Relaxed structures: P63/mmc TaS2(0001) on Fddd TiSi2(001)

9 cells of TaS2(0001) on 4 of TiSi2(001), with [2-1-10] along [110]; the film is strained by −4.1% and −4.7% in the plane and +3.2% along its normal. The learned potential PET-MAD placed the film on the substrate, for up to three pairs of terminations. DFT then relaxed up to 6 Å on each side of the interface, with the rest of the substrate held and the rest of the film rigid, and the same atoms of each slab alone.

The interface (36 S, 48 Si, 18 Ta and 24 Ti atoms), relaxed in r2SCAN+rVV10:
126
Lattice="9.513 0 0 4.7149 8.2623 0 0 0 35.84" pbc="T T F"
Ti 7.11 4.13 6.748
Ti 11.866 4.13 6.748
Ti 9.467 8.261 6.748
Ti 14.224 8.261 6.748
Si 2.381 1.488 6.77
Si 7.138 1.488 6.77
Si 4.732 2.642 6.772
Si 9.489 2.642 6.772
Si 4.739 5.619 6.77
Si 9.495 5.619 6.77
Si 7.09 6.773 6.772
Si 11.846 6.773 6.772
Ti 2.377 -0.001 8.851
Ti 7.134 -0.001 8.851
Si 4.777 1.376 8.879
Si 9.534 1.376 8.879
Si 2.334 2.752 8.878
Si 7.091 2.752 8.878
Ti 4.735 4.131 8.851
Ti 9.491 4.131 8.851
Si 7.135 5.507 8.879
Si 11.891 5.507 8.879
Si 4.692 6.883 8.878
Si 9.448 6.883 8.878
Si 1.158 0.661 10.984
Si 5.915 0.661 10.984
Ti 3.556 2.065 10.986
Ti 8.313 2.065 10.986
Si 5.951 3.47 10.984
Si 10.708 3.47 10.984
Si 3.515 4.792 10.984
Si 8.272 4.792 10.984
Ti 5.913 6.197 10.986
Ti 10.67 6.197 10.986
Si 8.309 7.601 10.984
Si 13.065 7.601 10.984
Si 3.548 0.671 13.09
Si 8.276 0.673 13.113
Ti 5.936 2.069 13.113
Ti 10.677 2.074 13.085
Si 3.582 3.472 13.124
Si 8.338 3.476 13.126
Si 5.904 4.791 13.133
Si 10.651 4.792 13.114
Ti 3.544 6.195 13.107
Ti 8.307 6.193 13.085
Si 5.927 7.595 13.091
Si 10.709 7.597 13.112
Si 2.397 1.39 15.15
Ti 4.771 0.025 15.228
Ti 9.515 0.012 15.226
Si 9.486 2.789 15.24
Si 4.76 5.492 15.243
Si 9.514 5.494 15.227
Si 7.09 6.887 15.159
Si 11.838 6.906 15.247
Si 7.164 1.393 15.272
Si 4.729 2.795 15.257
Ti 7.125 4.12 15.338
Ti 11.876 4.174 15.3
Si 2.38 2.569 17.235
Si 9.497 6.789 17.248
Ti 2.395 0.009 17.31
Si 4.759 1.506 17.291
Si 9.512 1.502 17.278
Si 7.125 5.729 17.289
Si 4.736 6.791 17.26
Si 11.874 5.667 17.407
Si 7.117 2.622 17.492
Ti 11.861 8.245 17.524
Ti 4.706 4.153 17.579
Ti 9.544 4.155 17.564
S 4.041 2.753 19.75
S 10.301 2.763 19.75
S 7.141 8.234 19.691
S 10.338 8.247 19.683
S 13.456 8.248 19.676
S 7.163 2.714 19.829
S 5.582 5.386 19.752
S 8.739 5.39 19.756
S 11.912 5.43 19.78
Ta 2.422 1.805 21.32
Ta 5.547 7.284 21.298
Ta 8.741 7.29 21.302
Ta 11.902 7.297 21.348
Ta 5.575 1.779 21.399
Ta 8.773 1.781 21.388
Ta 3.991 4.544 21.426
Ta 7.166 4.535 21.437
Ta 10.328 4.54 21.433
S 7.14 8.208 22.882
S 10.304 8.189 22.941
S 13.497 8.193 22.933
S 3.98 2.691 22.979
S 7.17 2.683 23.001
S 10.357 2.688 22.976
S 5.57 5.496 22.978
S 8.742 5.495 22.984
S 11.913 5.486 22.989
S 0.837 0.872 25.915
S 4.008 0.872 25.915
S 7.179 0.872 25.915
S 2.408 3.627 25.915
S 5.579 3.627 25.915
S 8.75 3.627 25.915
S 3.98 6.381 25.915
S 7.151 6.381 25.915
S 10.322 6.381 25.915
Ta 2.418 1.79 27.512
Ta 5.589 1.79 27.512
Ta 8.76 1.79 27.512
Ta 3.99 4.544 27.512
Ta 7.161 4.544 27.512
Ta 10.332 4.544 27.512
Ta 5.562 7.298 27.512
Ta 8.733 7.298 27.512
Ta 11.904 7.298 27.512
S 0.835 0.871 29.118
S 4.006 0.871 29.118
S 7.177 0.871 29.118
S 2.407 3.625 29.118
S 5.578 3.625 29.118
S 8.749 3.625 29.118
S 3.978 6.379 29.118
S 7.149 6.379 29.118
S 10.32 6.379 29.118

The strained slab of P63/mmc TaS2(0001) alone (36 S and 18 Ta atoms), relaxed in r2SCAN+rVV10:
54
Lattice="9.513 0 0 4.7149 8.2623 0 0 0 23.04" pbc="T T F"
S 4.028 2.752 6.817
S 7.199 2.752 6.816
S 10.371 2.752 6.817
S 5.6 5.507 6.818
S 8.771 5.505 6.816
S 11.943 5.506 6.817
S 7.172 8.259 6.816
S 10.343 8.26 6.816
S 13.514 8.261 6.817
Ta 2.444 1.83 8.422
Ta 5.615 1.831 8.422
Ta 8.787 1.831 8.422
Ta 4.016 4.585 8.423
Ta 7.186 4.585 8.422
Ta 10.358 4.585 8.422
Ta 5.588 7.34 8.423
Ta 8.759 7.338 8.421
Ta 11.929 7.339 8.422
S 4.029 2.749 10.018
S 7.2 2.751 10.018
S 10.371 2.751 10.018
S 5.6 5.505 10.018
S 8.771 5.505 10.017
S 11.943 5.506 10.018
S 7.172 8.258 10.017
S 10.343 8.259 10.017
S 13.514 8.259 10.018
S 0.876 0.943 13.021
S 4.048 0.943 13.021
S 7.219 0.943 13.021
S 2.448 3.697 13.021
S 5.619 3.697 13.021
S 8.79 3.697 13.021
S 4.02 6.451 13.021
S 7.191 6.451 13.021
S 10.362 6.451 13.021
Ta 2.458 1.861 14.618
Ta 5.629 1.861 14.618
Ta 8.8 1.861 14.618
Ta 4.03 4.615 14.618
Ta 7.201 4.615 14.618
Ta 10.372 4.615 14.618
Ta 5.601 7.369 14.618
Ta 8.773 7.369 14.618
Ta 11.944 7.369 14.618
S 0.875 0.942 16.224
S 4.046 0.942 16.224
S 7.217 0.942 16.224
S 2.447 3.696 16.224
S 5.617 3.696 16.224
S 8.789 3.696 16.224
S 4.018 6.45 16.224
S 7.189 6.45 16.224
S 10.36 6.45 16.224
